Relaxed surfaces of AgTiNS (Pmn21)

Miller indices refer to the conventional cell with roughly a = 4.0 Å, b = 9.0 Å, c = 3.3 Å. A slab's termination, or an adsorbate's site, needn't be the most stable one. Unless it was free, the lattice is the bulk crystal's, which may come from another functional.

A (010) slab (4 Ag, 4 N, 4 S and 4 Ti atoms), relaxed in r2SCAN:
16
Lattice="3.3482 0 0 0 4.0104 0 0 0 31.226" pbc="T T F"
Ag 2.79 0 8.069
S 1.117 2.005 8.417
Ti 2.804 2.005 10.403
N 2.802 0 10.746
N 1.125 2.005 11.506
Ti 1.131 0 11.857
S 2.806 0 13.744
Ag 1.756 2.005 14.913
Ag 0.082 0 16.313
S 1.132 2.005 17.482
Ti 2.805 2.005 19.369
N 2.799 0 19.72
N 1.127 2.005 20.48
Ti 1.13 0 20.823
S 2.791 0 22.809
Ag 1.116 2.005 23.157
